Relaxed structures: Fm-3m RbF(100) on P-3m1 La2O2S(01-11)

4 cells of RbF(100) on 2 of La2O2S(01-11), with [011] along [2-1-10]; the film is strained by +2.3% and −1.7% in the plane and +0.1% along its normal. The learned potential PET-MAD placed the film on the substrate, for up to three pairs of terminations. DFT then relaxed up to 6 Å on each side of the interface, with the rest of the substrate held and the rest of the film rigid, and the same atoms of each slab alone.

The interface (28 F, 24 La, 24 O, 28 Rb and 12 S atoms), relaxed in r2SCAN+rVV10:
116
Lattice="4.0424 0 0 0 15.5305 0 0 0 50.4" pbc="T T F"
O 4.039 3.503 7.06
O 2.018 11.268 7.06
S 4.04 0.064 7.643
La 2.016 2.421 7.593
S 2.019 7.83 7.643
La 4.037 10.186 7.593
La 4.04 5.593 8.009
La 2.019 13.358 8.009
O 2.02 4.558 8.76
O 4.042 12.323 8.76
O 2.019 1.907 9.932
O 4.041 9.672 9.932
La 4.04 0.809 10.662
La 2.018 8.575 10.662
S 4.04 6.313 10.871
S 2.019 14.078 10.871
La 2.02 4.046 11.059
La 4.041 11.811 11.059
O 0 2.962 11.77
O 2.021 10.727 11.77
O 0 0.321 13.051
O 2.021 8.086 13.051
La 0 6.994 13.806
La 2.021 14.759 13.806
S 2.021 4.735 13.973
S 0 12.5 13.973
La 0 2.476 14.139
La 2.021 10.241 14.139
O 2.021 1.384 14.895
O 0 9.149 14.895
O 0 6.508 16.175
O 2.021 14.273 16.175
La 2.021 5.415 16.931
La 0 13.181 16.931
S 0 3.157 17.098
S 2.021 10.922 17.098
La 2.021 0.898 17.264
La 0 8.663 17.264
O 2.021 7.571 18.02
O 0 15.336 18.02
O 2.03 4.932 19.297
O 4.033 12.697 19.297
La 0.005 3.831 20.05
La 2.015 11.597 20.051
S 2.017 1.587 20.243
S 0.004 9.352 20.243
La 2.035 7.092 20.392
La 4.028 14.857 20.393
O 0.018 5.99 21.141
O 2.002 13.755 21.142
O 0.015 3.34 22.41
O 2.005 11.106 22.411
La 2.001 2.306 23.208
La 0.019 10.072 23.209
S 4.002 0.04 23.331
S 2.06 7.806 23.331
La 0.052 5.523 23.468
La 1.968 13.288 23.469
O 2.068 4.485 24.09
O 3.994 12.25 24.092
F 1.74 1.902 25.751
F 0.276 9.667 25.754
Rb 3.739 0.197 26.411
Rb 2.319 7.961 26.413
F 0.289 6.016 26.517
F 1.729 13.783 26.515
Rb 2.335 4.26 26.684
Rb 3.726 12.027 26.685
Rb 0.85 6.113 29.31
Rb 1.133 13.88 29.309
F 3.106 0.286 29.364
Rb 1.041 2.17 29.361
F 3.012 4.088 29.41
F 2.917 8.05 29.364
Rb 0.939 9.934 29.359
F 3.01 11.852 29.407
Rb 3.011 0.259 32.139
F 0.99 2.201 32.139
Rb 3.011 4.142 32.139
F 0.99 6.083 32.139
Rb 3.011 8.025 32.139
F 0.99 9.966 32.139
Rb 3.011 11.907 32.139
F 0.99 13.849 32.139
F 3.011 0.259 34.937
Rb 0.99 2.201 34.937
F 3.011 4.142 34.937
Rb 0.99 6.083 34.937
F 3.011 8.025 34.937
Rb 0.99 9.966 34.937
F 3.011 11.907 34.937
Rb 0.99 13.849 34.937
Rb 3.011 0.259 37.735
F 0.99 2.201 37.735
Rb 3.011 4.142 37.735
F 0.99 6.083 37.735
Rb 3.011 8.025 37.735
F 0.99 9.966 37.735
Rb 3.011 11.907 37.735
F 0.99 13.849 37.735
Rb 0.999 2.209 40.531
Rb 0.999 6.092 40.531
Rb 0.999 9.975 40.531
Rb 0.999 13.857 40.531
F 3.01 0.264 40.56
F 3.01 4.147 40.56
F 3.01 8.029 40.56
F 3.01 11.912 40.56
Rb 3.011 0.26 43.334
F 0.989 2.2 43.28
Rb 3.011 4.143 43.334
F 0.989 6.083 43.28
Rb 3.011 8.025 43.334
F 0.989 9.965 43.28
Rb 3.011 11.908 43.334
F 0.989 13.848 43.28

The strained slab of Fm-3m RbF(100) alone (28 F and 28 Rb atoms), relaxed in r2SCAN+rVV10:
56
Lattice="4.0424 0 0 0 15.5305 0 0 0 30.24" pbc="T T F"
Rb 3.001 0.304 6.721
Rb 3.001 4.187 6.721
Rb 3.001 8.07 6.721
Rb 3.001 11.952 6.721
F 0.98 2.246 6.776
F 0.98 6.128 6.776
F 0.98 10.011 6.776
F 0.98 13.894 6.776
F 3.001 0.305 9.501
Rb 0.98 2.245 9.531
F 3.001 4.188 9.501
Rb 0.98 6.128 9.531
F 3.001 8.071 9.501
Rb 0.98 10.01 9.531
F 3.001 11.953 9.501
Rb 0.98 13.893 9.531
Rb 3.002 0.303 12.323
F 0.981 2.244 12.323
Rb 3.002 4.185 12.323
F 0.981 6.127 12.323
Rb 3.002 8.068 12.323
F 0.981 10.009 12.323
Rb 3.002 11.951 12.323
F 0.981 13.892 12.323
F 3.002 0.303 15.122
Rb 0.981 2.244 15.122
F 3.002 4.185 15.122
Rb 0.981 6.127 15.122
F 3.002 8.068 15.122
Rb 0.981 10.009 15.122
F 3.002 11.951 15.122
Rb 0.981 13.892 15.122
Rb 3.002 0.303 17.92
F 0.981 2.244 17.92
Rb 3.002 4.185 17.92
F 0.981 6.127 17.92
Rb 3.002 8.068 17.92
F 0.981 10.009 17.92
Rb 3.002 11.951 17.92
F 0.981 13.892 17.92
F 3.001 0.307 20.745
Rb 0.99 2.253 20.715
F 3.001 4.19 20.745
Rb 0.99 6.135 20.715
F 3.001 8.072 20.745
Rb 0.99 10.018 20.715
F 3.001 11.955 20.745
Rb 0.99 13.901 20.715
Rb 3.002 0.303 23.519
F 0.98 2.243 23.465
Rb 3.002 4.186 23.519
F 0.98 6.126 23.465
Rb 3.002 8.069 23.519
F 0.98 10.009 23.465
Rb 3.002 11.951 23.519
F 0.98 13.891 23.465
